Relaxed structures from a DFT study of interstitial H near the interface of ZrO2/SiO2 on Si(001)

They can include metastable forms and reference structures, such as a clean host or a free molecule. Learned potentials proposed many of the starting structures, and made any amorphous part.

A periodic cell (H5O130Si122Zr33, charge -1), relaxed in r2SCAN:
290
Lattice="10.8885 0 0 0 10.8885 0 1.0815 -0.3679 38.1182" pbc="T T T"
O 2.865 2.709 0.164
O 8.324 8.095 0.221
Si 4.044 3.834 0.304
Si 9.467 9.251 0.29
Si 1.602 1.712 0.435
Si 2.008 7.021 0.398
Si 4.109 9.359 0.439
Si 7.206 6.953 0.516
Si 7.519 1.775 0.586
Si 9.192 3.553 0.625
Si 2.833 0.027 1.63
Si 0.248 8.123 1.563
Si 8.488 -0.002 1.74
Si 5.682 2.756 1.67
Si 3.036 5.437 1.742
Si 8.316 5.361 1.811
Si 5.639 8.171 1.768
Si 0.109 2.738 1.875
Si 4.279 1.352 2.994
Si 9.79 6.769 3.017
Si 1.537 9.505 3.018
Si 1.568 4.131 3.094
Si 7.039 9.548 3.072
Si 9.79 1.271 3.219
Si 6.936 4.078 3.174
Si 4.348 6.777 3.153
Si 5.632 0.001 4.409
Si 2.935 2.709 4.398
Si 8.409 8.137 4.392
Si 2.916 8.163 4.41
Si 8.352 2.683 4.464
Si 0.219 5.463 4.463
Si 0.263 10.808 4.514
Si 5.655 5.436 4.552
Si 1.613 1.341 5.812
Si 6.983 1.339 5.807
Si 4.262 4.05 5.822
Si 9.737 4.065 5.8
Si 1.571 6.819 5.808
Si 7.063 6.803 5.827
Si 4.287 9.515 5.79
Si 9.741 9.469 5.817
Si 8.367 -0.03 7.132
Si 2.952 -0.014 7.192
Si 0.218 2.697 7.152
Si 5.633 2.695 7.172
Si 2.923 5.443 7.15
Si 8.396 5.42 7.194
Si 0.207 8.131 7.193
Si 5.665 8.156 7.158
Si 9.722 1.328 8.501
Si 6.999 4.048 8.527
Si 1.579 4.081 8.5
Si 4.295 6.78 8.521
Si 1.569 9.498 8.537
Si 7.031 9.516 8.515
Si 4.31 1.343 8.567
Si 9.746 6.781 8.571
Si 5.693 -0.032 9.894
Si 11.056 -0.048 9.871
Si 2.94 2.75 9.878
Si 8.348 2.664 9.877
Si 5.647 5.412 9.889
Si 11.128 5.409 9.889
Si 2.95 8.148 9.895
Si 8.365 8.165 9.904
Si 1.547 1.35 11.139
Si 9.722 4.046 11.18
Si 6.984 6.801 11.237
Si 4.353 9.493 11.249
Si 7.031 1.291 11.307
Si 4.31 4.071 11.302
Si 1.591 6.78 11.257
Si 9.702 9.516 11.315
Si 2.978 0.062 12.455
Si 11.02 2.617 12.501
Si 8.406 5.459 12.509
Si 5.68 2.667 12.647
Si 11.111 8.144 12.611
Si 2.968 5.48 12.658
Si 5.653 8.112 12.693
Si 8.318 -0.079 12.773
Si 1.516 4.004 13.742
Si 1.668 9.572 13.782
Si 7.087 4.097 13.863
Si 4.288 1.297 13.992
Si 9.723 1.32 14.048
Si 9.724 6.792 13.96
Si 4.258 6.839 14.156
Si 6.973 9.41 14.211
Si 2.614 2.501 15.121
Si 10.943 5.173 15.103
Si 0.541 0.16 15.185
Si 8.657 3.034 15.273
Si 5.91 5.546 15.254
Si 3.261 8.726 15.284
Si 5.077 10.359 15.292
Si 8.187 7.747 15.517
O 1.585 1.333 15.63
O 9.835 4.102 15.717
O 7.054 6.61 15.802
H 0.85 5.815 16.173
O 2.969 3.349 16.437
O 5.418 4.585 16.435
O 7.941 2.512 16.632
O 11.15 10.23 16.578
H 5.367 -0.102 16.69
O 2.441 8.643 16.733
O 8.864 8.057 16.992
H 4.88 6.483 17.558
Si 1.251 9.391 17.573
Si 2.658 3.5 18.014
O 10.056 5.945 18.035
Si 5.287 5.115 18.073
Si 7.803 2.991 18.19
O 1.112 4.054 18.159
Si 9.762 7.521 18.25
O 11.176 8.314 18.302
O 6.644 4.055 18.43
O 9.323 3.482 18.613
O 3.853 4.402 18.597
O 2.744 2.018 18.668
Si 10.555 4.549 18.722
O 1.96 10.357 18.661
O 7.394 1.666 19.032
Si 2.094 0.836 19.532
O 5.764 5.931 19.512
O 8.976 7.742 19.684
O 0.598 1.334 19.941
O 6.664 10.169 20.002
Si 7.525 0.652 20.265
O 10.775 4.863 20.292
O 9.126 0.344 20.427
Si 6.356 5.28 20.849
O 2.957 0.571 20.876
Si 10.394 1.082 21.079
O 7.836 4.663 21.124
Si 9.194 8.035 21.273
Zr 5.99 8.812 21.273
O 5.334 4.175 21.519
O 10.395 8.991 21.572
O 7.097 1.263 21.699
O 6.371 6.69 21.72
O 3.266 5.753 21.764
O 10.034 2.456 21.929
Zr 9.714 4.519 21.855
O 4.164 8.237 22.028
O 7.852 8.653 22.057
O 2.881 3.15 22.198
O 9.351 6.663 22.185
O 1.56 7.685 22.227
Si 3.934 4.362 22.257
O 11.032 0.31 22.369
Si 3.025 7.172 22.473
O 5.398 10.287 22.606
Zr 3.168 1.033 22.787
O 11.309 4.841 23.213
Zr 0.689 9.24 23.162
O 2.577 9.975 23.346
Zr 7.579 6.636 23.432
Zr 6.607 0.862 23.577
O 4.906 1.949 23.653
O 1.623 1.819 23.799
O 3.886 4.564 23.926
Zr 10.44 1.553 24.01
O 8.871 4.888 24.024
O 6.481 4.998 23.975
O 8.428 2.009 24.084
O 3.336 7.178 24.143
Zr 1.863 3.841 24.209
O 5.891 7.608 24.233
Zr 4.463 9.187 24.188
Zr 10.437 6.046 24.813
O 11.479 7.854 24.757
O 10.648 10.622 24.82
O 8.741 7.49 24.893
O 6.252 10.153 24.951
Zr 5.031 5.92 25.116
O 3.73 0.314 25.173
Zr 7.543 3.621 25.159
O 10.998 3.093 25.325
O 6.599 1.681 25.627
O 1.387 5.478 25.562
Zr 4.545 2.207 25.794
O 2.72 3.032 25.981
O 5.602 4.004 26.103
Zr 2.143 7.32 26.123
O 3.725 8.756 26.121
O 6.72 6.261 26.477
O 8.605 9.784 26.626
O 3.758 6.026 26.66
O 9.794 6.005 26.71
Zr 6.806 -0.216 26.841
Zr 8.303 7.597 26.887
Zr 10.528 10.423 26.891
O 1.486 0.794 26.998
O 1.296 9.134 27.001
Zr 3.055 10.468 27.008
O 9.94 1.472 27.143
O 8.016 3.744 27.072
Zr 0.949 2.747 27.22
O 4.729 0.899 27.463
O 6.482 8.843 27.692
Zr 6.514 4.907 28.051
O 9.987 7.969 28.134
O 1.861 6.852 28.192
O 7.285 1.128 28.32
O 10.415 3.928 28.335
O 2.264 3.756 28.448
Zr 8.919 2.48 28.556
Zr 3.362 5.473 28.648
O 4.907 3.68 28.653
O 8.048 6.178 28.709
Zr 9.986 5.882 28.877
O 5.212 6.402 29.011
O 2.834 9.649 29
O 10.63 10.351 29.025
Zr 0.853 8.531 29.123
Zr 5.613 1.862 29.36
O 0.874 1.885 29.541
Zr 5.782 8.343 29.543
O 7.313 3.447 29.579
O 5.41 10.502 29.84
O 3.715 1.495 30.039
O 11.049 6.986 30.287
Zr 2.342 2.963 30.361
O 9.242 1.843 30.474
O 2.839 5.122 30.538
O 7.4 8.222 30.554
Zr 3.581 10.348 30.686
Zr 10.892 0.486 30.766
O 9.567 4.634 30.933
O 0.996 9.385 31.05
O 4.441 8.483 31.098
O 5.862 2.469 31.437
Zr 7.933 3.234 31.586
O 1.956 0.886 31.8
O 1.067 3.672 31.886
Si 7.711 8.415 32.126
O 3.543 3.397 32.228
Si 10.591 4.501 32.163
O 7.076 4.94 32.259
Zr 11.177 7.902 32.324
O 9.176 7.871 32.406
O 9.882 0.05 32.48
O 2.424 7.222 32.458
O 7.444 9.958 32.514
Si 4.845 2.595 32.702
Zr 2.533 5.183 32.655
O 11.233 5.833 32.803
O 7.834 1.706 32.853
O 3.191 9.848 32.911
O 6.521 7.589 32.955
Si 8.412 0.233 33.127
O 4.257 1.129 33.105
Si 2.744 0.49 33.184
O 4.744 5.94 33.175
Zr 4.083 7.976 33.176
O 9.778 3.605 33.289
Si 6.39 5.94 33.29
O 5.449 3.308 34.045
O 11.205 8.72 34.147
O 1.918 0.788 34.507
O 2.419 5.198 34.626
O 7.204 5.825 34.703
O 8.27 0.05 34.752
Si 9.993 3.439 34.939
O 3.411 7.608 35.038
O 11.516 2.886 35.292
O 9.258 7.462 35.448
O 3.492 2.535 35.535
O 8.802 2.5 35.468
O 9.645 4.907 35.511
Si 1.961 1.952 35.643
Si 5.121 2.787 35.569
Si 10.754 8.134 35.572
O 6.208 1.561 35.72
Si 8.49 6.053 35.677
Si 2.433 6.445 35.653
Si 7.822 1.232 35.758
O 11.818 6.977 35.953
O 5.447 3.789 36.819
O 10.802 9.217 36.814
O 1.873 1.249 37.104
O 2.862 5.861 37.111
O 7.856 5.99 37.173
O 8.162 0.762 37.258
H 5.842 9.559 37.345
H 10.765 3.606 37.417
O 4.11 7.854 38.081

A periodic cell (H5O130Si122Zr33, charge -1), relaxed in r2SCAN:
290
Lattice="10.8885 0 0 0 10.8885 0 1.0815 -0.3679 38.1182" pbc="T T T"
O 2.843 2.732 0.168
O 8.301 8.118 0.224
Si 4.026 3.853 0.307
Si 9.449 9.269 0.293
Si 1.582 1.733 0.439
Si 1.987 7.042 0.401
Si 4.083 9.385 0.449
Si 7.186 6.973 0.52
Si 7.5 1.798 0.591
Si 9.169 3.58 0.633
Si 2.808 0.052 1.644
Si 0.226 8.143 1.573
Si 8.468 0.02 1.744
Si 5.661 2.777 1.679
Si 3.016 5.46 1.746
Si 8.291 5.386 1.826
Si 5.616 8.193 1.771
Si 0.088 2.761 1.879
Si 4.253 1.379 3.008
Si 9.765 6.795 3.032
Si 1.51 9.531 3.031
Si 1.544 4.157 3.099
Si 7.014 9.574 3.077
Si 9.766 1.297 3.225
Si 6.908 4.103 3.189
Si 4.323 6.804 3.159
Si 5.608 0.027 4.419
Si 2.908 2.739 4.411
Si 2.891 8.188 4.421
Si 8.381 8.169 4.405
Si 8.329 2.707 4.475
Si 0.195 5.487 4.474
Si 0.234 10.836 4.528
Si 5.624 5.466 4.567
Si 1.583 1.374 5.826
Si 6.958 1.365 5.82
Si 4.228 4.083 5.84
Si 9.711 4.092 5.814
Si 1.545 6.845 5.821
Si 7.032 6.838 5.842
Si 4.262 9.543 5.802
Si 9.709 9.501 5.835
Si 2.924 0.018 7.199
Si 8.335 0 7.16
Si 5.612 2.731 7.179
Si 11.077 2.728 7.176
Si 2.886 5.472 7.179
Si 8.367 5.451 7.202
Si 5.635 8.19 7.181
Si 11.065 8.157 7.202
Si 9.688 1.365 8.528
Si 1.533 4.118 8.539
Si 6.972 4.087 8.541
Si 4.266 6.811 8.544
Si 1.537 9.529 8.539
Si 4.287 1.38 8.566
Si 9.713 6.808 8.584
Si 7 9.547 8.551
Si 5.662 0.024 9.915
Si 11.022 -0.029 9.879
Si 8.32 2.72 9.905
Si 2.924 2.782 9.883
Si 5.626 5.449 9.914
Si 11.066 5.444 9.937
Si 2.911 8.182 9.905
Si 8.336 8.176 9.932
Si 1.527 1.374 11.119
Si 4.313 9.538 11.245
Si 6.998 1.362 11.331
Si 4.287 4.106 11.318
Si 9.65 4.1 11.264
Si 1.539 6.832 11.276
Si 6.965 6.816 11.29
Si 9.672 9.53 11.331
Si 2.927 0.084 12.46
Si 11.023 2.644 12.479
Si 2.923 5.514 12.643
Si 5.648 2.728 12.703
Si 8.339 5.501 12.67
Si 5.633 8.184 12.68
Si 11.065 8.171 12.668
Si 8.289 -0.037 12.75
Si 1.483 4.044 13.74
Si 1.632 9.613 13.818
Si 4.24 1.319 13.981
Si 9.756 1.312 13.988
Si 6.988 4.12 14.068
Si 4.201 6.916 14.092
Si 9.704 6.866 14.099
Si 6.937 9.495 14.201
Si 2.597 2.547 15.106
Si 10.92 5.179 15.147
Si 8.696 2.962 15.236
Si 0.541 0.196 15.251
Si 5.81 5.76 15.335
Si 3.224 8.757 15.298
Si 5.034 10.404 15.296
Si 8.15 7.929 15.589
O 1.536 1.43 15.653
O 9.819 4.067 15.715
O 7.006 6.774 15.739
H 0.899 5.685 16.221
O 3.057 3.359 16.437
O 8.147 2.195 16.569
H 10.649 7.553 16.587
H 5.33 -0.045 16.689
O 11.218 10.295 16.666
O 5.102 5.419 16.76
O 2.437 8.603 16.753
O 8.587 8.254 17.127
Si 1.291 9.386 17.645
Si 2.592 3.429 17.989
O 6.468 3.57 17.952
Si 9.925 7.59 17.964
Si 7.861 2.744 18.066
O 1.063 3.981 18.101
O 10.023 5.921 18.058
Si 5.311 4.678 18.169
O 9.232 3.48 18.548
O 2.73 1.966 18.632
O 11.218 8.484 18.567
O 3.813 4.275 18.672
Si 10.501 4.527 18.672
O 2.142 10.326 18.664
O 7.465 1.54 19.041
O 5.939 5.597 19.345
Si 2.144 0.786 19.541
O 9.07 7.721 19.577
O 0.624 1.239 19.92
O 6.672 10.121 20.019
Si 7.576 0.563 20.303
O 10.778 4.708 20.256
O 9.168 0.256 20.48
Si 6.386 5.185 20.848
O 3.009 0.596 20.895
Si 10.447 1.012 21.087
O 7.835 4.536 21.118
Si 9.233 7.967 21.138
Zr 6.007 8.803 21.309
O 5.306 4.123 21.478
O 6.336 6.633 21.585
O 7.132 1.215 21.711
O 3.292 5.746 21.738
O 10.349 8.952 21.66
Zr 9.746 4.466 21.841
O 10.068 2.39 21.93
O 4.155 8.232 21.985
O 7.867 8.543 22.007
O 9.352 6.584 22.081
O 2.865 3.141 22.215
O 1.56 7.651 22.229
Si 3.924 4.346 22.251
O 11.125 0.28 22.375
Si 3.035 7.163 22.454
O 5.394 10.292 22.624
Zr 3.178 1.011 22.816
O 11.325 4.808 23.206
Zr 0.687 9.204 23.169
Zr 7.619 6.638 23.349
O 2.6 9.947 23.358
Zr 6.613 0.854 23.594
O 4.919 1.955 23.663
O 1.642 1.803 23.839
O 3.896 4.568 23.913
O 6.499 5.011 23.922
Zr 10.461 1.537 24.003
O 8.886 4.873 23.998
O 8.442 2.006 24.081
O 3.356 7.174 24.126
O 5.913 7.613 24.13
Zr 1.88 3.825 24.22
Zr 4.463 9.183 24.185
Zr 10.449 6.015 24.809
O 11.484 7.824 24.769
O 10.643 10.608 24.818
O 8.744 7.455 24.851
O 6.266 10.142 24.958
Zr 7.556 3.625 25.128
Zr 5.06 5.933 25.076
O 3.747 0.315 25.172
O 11.002 3.084 25.329
O 6.615 1.674 25.635
O 1.4 5.46 25.565
Zr 4.565 2.209 25.812
O 2.737 3.025 25.995
O 5.624 4.014 26.055
Zr 2.16 7.305 26.117
O 3.743 8.746 26.118
O 6.718 6.276 26.45
O 3.783 6.013 26.635
O 8.615 9.766 26.616
O 9.791 5.994 26.697
Zr 6.818 -0.224 26.845
Zr 8.316 7.588 26.859
Zr 10.538 10.412 26.888
O 1.493 0.784 26.991
O 8.022 3.745 27.049
O 1.311 9.126 26.994
Zr 3.063 10.459 27.002
O 9.947 1.46 27.15
Zr 0.953 2.736 27.224
O 4.741 0.883 27.466
O 6.49 8.838 27.692
Zr 6.518 4.907 28.016
O 10.003 7.958 28.117
O 1.885 6.848 28.184
O 7.293 1.122 28.322
O 10.418 3.929 28.331
Zr 8.918 2.483 28.546
O 2.264 3.752 28.45
O 4.919 3.659 28.594
Zr 3.373 5.462 28.629
O 8.047 6.183 28.684
Zr 9.984 5.882 28.872
O 5.222 6.39 29
O 2.841 9.65 28.997
O 10.635 10.34 29.02
Zr 0.864 8.525 29.118
Zr 5.619 1.859 29.354
O 0.88 1.879 29.532
Zr 5.787 8.332 29.538
O 7.312 3.454 29.566
O 5.419 10.503 29.841
O 3.722 1.5 30.035
O 11.056 6.983 30.278
Zr 2.343 2.962 30.362
O 9.247 1.852 30.465
O 2.868 5.115 30.529
O 7.402 8.218 30.553
Zr 3.591 10.351 30.682
Zr 10.892 0.485 30.758
O 9.562 4.647 30.926
O 0.997 9.386 31.045
O 4.445 8.482 31.092
O 5.856 2.488 31.43
Zr 7.931 3.243 31.575
O 1.956 0.892 31.795
O 1.061 3.686 31.871
Si 7.711 8.417 32.125
O 3.531 3.395 32.238
Si 10.586 4.513 32.156
O 7.079 4.946 32.26
Zr 11.178 7.91 32.324
O 9.177 7.874 32.402
O 9.88 0.057 32.474
O 2.424 7.228 32.451
O 7.446 9.961 32.512
Zr 2.532 5.19 32.648
Si 4.843 2.602 32.701
O 7.83 1.711 32.838
O 11.232 5.842 32.798
O 3.193 9.854 32.905
O 6.522 7.593 32.955
Si 8.41 0.24 33.122
O 4.262 1.132 33.1
Si 2.746 0.497 33.18
O 4.743 5.946 33.17
Zr 4.084 7.98 33.172
O 9.776 3.616 33.281
Si 6.389 5.944 33.291
O 5.445 3.319 34.044
O 11.198 8.731 34.145
O 1.919 0.797 34.503
O 2.418 5.211 34.62
O 8.265 0.065 34.748
O 7.198 5.832 34.705
Si 9.988 3.45 34.933
O 3.408 7.618 35.033
O 11.511 2.895 35.286
O 9.251 7.473 35.448
O 3.487 2.545 35.533
O 8.795 2.514 35.458
O 9.641 4.919 35.506
Si 1.956 1.961 35.64
Si 5.114 2.8 35.569
Si 2.428 6.457 35.649
Si 10.746 8.146 35.571
O 6.202 1.574 35.718
Si 8.485 6.062 35.679
Si 7.816 1.247 35.755
O 11.812 6.988 35.946
O 5.436 3.8 36.822
O 10.793 9.227 36.816
O 1.862 1.263 37.103
O 2.853 5.88 37.112
O 7.851 6 37.176
O 8.155 0.785 37.258
H 10.739 3.636 37.424
H 5.813 9.59 37.356
O 4.083 7.882 38.087

A periodic cell (H5O130Si122Zr33, charge +1), relaxed in r2SCAN:
290
Lattice="10.8885 0 0 0 10.8885 0 1.0815 -0.3679 38.1182" pbc="T T T"
O 2.858 2.744 0.161
O 8.319 8.126 0.225
Si 4.038 3.868 0.3
Si 9.461 9.283 0.295
Si 1.595 1.746 0.43
Si 2.003 7.055 0.403
Si 4.101 9.394 0.432
Si 7.202 6.983 0.517
Si 7.516 1.812 0.586
Si 9.186 3.591 0.622
Si 2.827 0.062 1.627
Si 0.243 8.159 1.567
Si 8.483 0.035 1.739
Si 5.677 2.793 1.668
Si 3.034 5.472 1.741
Si 8.31 5.395 1.815
Si 5.633 8.207 1.762
Si 0.105 2.775 1.87
Si 4.272 1.389 2.99
Si 9.785 6.805 3.017
Si 1.532 9.544 3.018
Si 1.563 4.168 3.089
Si 4.344 6.816 3.149
Si 7.033 9.585 3.066
Si 9.787 1.309 3.215
Si 6.928 4.114 3.177
Si 5.628 0.04 4.402
Si 2.93 2.748 4.393
Si 2.913 8.201 4.405
Si 8.403 8.178 4.388
Si 0.258 -0.04 4.513
Si 8.35 2.718 4.46
Si 0.215 5.501 4.458
Si 5.647 5.478 4.553
Si 1.607 1.384 5.808
Si 6.98 1.374 5.802
Si 4.251 4.092 5.821
Si 9.734 4.104 5.794
Si 7.058 6.848 5.824
Si 1.567 6.858 5.801
Si 9.734 9.51 5.815
Si 4.285 9.555 5.783
Si 8.36 0.007 7.134
Si 2.951 0.03 7.18
Si 0.213 2.74 7.151
Si 5.636 2.741 7.159
Si 2.908 5.483 7.153
Si 8.393 5.461 7.183
Si 0.205 8.171 7.184
Si 5.661 8.203 7.157
Si 4.313 1.391 8.546
Si 9.715 1.373 8.495
Si 1.559 4.126 8.513
Si 7 4.093 8.519
Si 4.292 6.821 8.51
Si 1.569 9.542 8.521
Si 7.025 9.557 8.527
Si 9.743 6.819 8.558
Si 5.692 0.036 9.893
Si 11.054 -0.006 9.85
Si 8.345 2.716 9.876
Si 2.951 2.796 9.859
Si 5.644 5.456 9.879
Si 11.095 5.454 9.908
Si 2.951 8.193 9.877
Si 8.366 8.186 9.9
Si 1.56 1.392 11.101
Si 9.681 4.094 11.222
Si 1.585 6.833 11.238
Si 6.98 6.826 11.243
Si 4.35 9.55 11.224
Si 7.023 1.37 11.314
Si 4.317 4.114 11.293
Si 9.703 9.552 11.286
Si 2.963 0.098 12.433
Si 11.056 2.665 12.465
Si 2.975 5.537 12.624
Si 8.315 5.458 12.597
Si 11.115 8.197 12.594
Si 8.329 -0.029 12.722
Si 5.669 2.737 12.686
Si 5.678 8.193 12.657
Si 1.569 4.035 13.729
Si 1.666 9.622 13.784
Si 9.71 6.843 13.924
Si 4.279 1.316 13.966
Si 9.78 1.332 13.963
Si 6.993 4.124 14.072
Si 4.258 6.931 14.08
Si 6.995 9.498 14.185
Si 10.889 5.154 14.985
Si 2.635 2.516 15.117
Si 0.556 0.201 15.201
Si 8.703 2.96 15.224
Si 3.281 8.781 15.25
Si 5.093 10.41 15.284
Si 5.842 5.778 15.358
Si 8.227 7.854 15.475
O 1.561 1.408 15.664
O 9.822 4.102 15.693
O 7.068 6.763 15.819
H 0.758 5.798 16.142
O 3.06 3.335 16.46
O 8.201 2.199 16.584
O 11.202 10.266 16.61
H 5.367 -0.047 16.686
O 2.482 8.645 16.719
O 5.099 5.444 16.773
O 8.928 8.079 16.98
H 10.794 5.941 17.116
Si 1.312 9.401 17.568
O 6.488 3.597 17.916
Si 2.631 3.37 18.015
O 10.217 5.948 17.962
Si 7.85 2.745 18.064
O 1.089 3.965 18.145
Si 5.321 4.689 18.175
Si 9.786 7.623 18.26
O 11.237 8.292 18.277
O 9.219 3.539 18.541
O 2.7 1.9 18.639
O 3.842 4.224 18.69
O 2.002 10.276 18.728
Si 10.552 4.421 18.773
O 7.45 1.563 19.055
O 5.95 5.606 19.348
Si 2.091 0.757 19.595
O 9.01 7.674 19.669
O 0.588 1.263 19.964
O 6.65 10.116 20.027
Si 7.539 0.571 20.321
O 10.716 4.84 20.283
O 9.137 0.262 20.454
O 2.964 0.559 20.928
Si 6.387 5.229 20.869
Si 10.387 1.025 21.119
O 7.837 4.573 21.115
Si 9.214 8.009 21.28
Zr 5.967 8.849 21.385
O 5.309 4.174 21.498
O 10.425 8.956 21.537
O 6.377 6.696 21.572
O 7.108 1.213 21.727
O 3.271 5.757 21.743
O 10.029 2.43 21.907
Zr 9.703 4.465 21.939
O 4.12 8.241 21.931
O 9.339 6.62 22.143
O 7.881 8.628 22.067
O 2.888 3.139 22.217
O 1.536 7.652 22.248
Si 3.918 4.368 22.271
O 10.995 0.273 22.419
Si 3.018 7.178 22.46
O 5.326 10.34 22.656
Zr 3.196 1.028 22.855
O 11.313 4.815 23.212
Zr 0.68 9.215 23.188
Zr 7.588 6.672 23.418
O 2.56 9.952 23.369
Zr 6.602 0.871 23.639
O 4.921 1.988 23.697
O 1.613 1.802 23.807
O 3.873 4.598 23.923
O 6.482 5.041 23.924
O 8.873 4.881 23.995
Zr 10.441 1.526 24.079
O 8.429 2.019 24.084
O 3.352 7.209 24.126
O 5.889 7.654 24.115
Zr 1.868 3.825 24.239
Zr 4.424 9.219 24.242
Zr 10.439 6.028 24.841
O 11.471 7.836 24.774
O 8.74 7.473 24.875
O 10.648 10.596 24.851
O 6.251 10.159 24.975
Zr 5.037 5.952 25.094
O 3.729 0.32 25.164
Zr 7.526 3.635 25.151
O 11.003 3.096 25.343
O 1.397 5.473 25.565
O 6.612 1.688 25.658
Zr 4.558 2.217 25.86
O 2.725 3.023 25.99
O 5.602 4.027 26.044
Zr 2.145 7.312 26.145
O 3.734 8.756 26.148
O 6.715 6.277 26.437
O 3.769 6.027 26.64
O 8.599 9.774 26.629
O 9.792 6.002 26.714
Zr 6.799 -0.229 26.885
Zr 8.304 7.602 26.9
Zr 10.517 10.41 26.934
O 1.481 0.789 26.997
O 8.015 3.758 27.048
O 1.298 9.127 27.011
Zr 3.038 10.465 27.041
O 9.933 1.468 27.142
Zr 0.947 2.74 27.261
O 4.734 0.866 27.47
O 6.491 8.822 27.702
Zr 6.514 4.914 28.032
O 9.992 7.971 28.135
O 1.882 6.854 28.197
O 7.291 1.127 28.333
O 10.41 3.936 28.336
O 2.273 3.751 28.454
Zr 8.914 2.486 28.566
O 4.923 3.644 28.571
Zr 3.367 5.466 28.652
O 8.036 6.201 28.686
Zr 9.975 5.883 28.906
O 5.222 6.381 29.001
O 2.823 9.669 29.012
O 10.626 10.349 29.038
Zr 0.857 8.53 29.146
Zr 5.622 1.867 29.38
O 0.876 1.887 29.523
O 7.315 3.469 29.568
Zr 5.788 8.326 29.564
O 5.424 10.5 29.838
O 3.724 1.505 30.035
O 11.057 6.98 30.286
Zr 2.337 2.962 30.379
O 9.249 1.865 30.472
O 2.869 5.112 30.535
O 7.405 8.213 30.567
Zr 3.602 10.357 30.699
Zr 10.893 0.494 30.784
O 9.562 4.666 30.921
O 4.436 8.481 31.09
O 0.979 9.392 31.06
O 5.852 2.505 31.429
Zr 7.929 3.258 31.597
O 1.955 0.902 31.794
O 1.054 3.692 31.872
Si 7.711 8.421 32.142
O 3.524 3.396 32.244
Si 10.582 4.524 32.158
O 7.072 4.96 32.258
O 9.177 7.876 32.416
Zr 11.176 7.916 32.354
O 9.874 0.072 32.482
O 2.424 7.23 32.459
O 7.444 9.967 32.511
Si 4.841 2.608 32.706
Zr 2.53 5.195 32.671
O 7.817 1.717 32.836
O 11.23 5.846 32.808
O 3.187 9.858 32.897
O 6.513 7.602 32.964
Si 8.4 0.248 33.13
O 4.265 1.129 33.082
Si 2.746 0.503 33.183
O 4.737 5.95 33.179
Zr 4.079 7.984 33.195
O 9.759 3.624 33.271
Si 6.384 5.951 33.301
O 5.448 3.323 34.042
O 11.203 8.746 34.157
O 1.92 0.804 34.502
O 2.411 5.217 34.633
O 7.199 5.837 34.708
O 8.256 0.072 34.751
Si 9.983 3.457 34.929
O 3.401 7.623 35.041
O 11.508 2.902 35.271
O 9.252 7.484 35.448
O 8.789 2.522 35.452
O 3.487 2.557 35.522
O 9.645 4.929 35.496
Si 1.955 1.973 35.637
Si 5.115 2.809 35.571
Si 10.744 8.158 35.584
O 6.199 1.582 35.724
Si 8.489 6.071 35.679
Si 2.421 6.463 35.665
Si 7.812 1.256 35.76
O 11.808 6.997 35.955
O 5.44 3.818 36.814
O 10.798 9.245 36.818
O 1.866 1.279 37.1
O 2.854 5.885 37.121
O 7.861 6.007 37.177
O 8.161 0.794 37.259
H 5.832 9.595 37.339
H 10.757 3.646 37.413
O 4.101 7.888 38.078
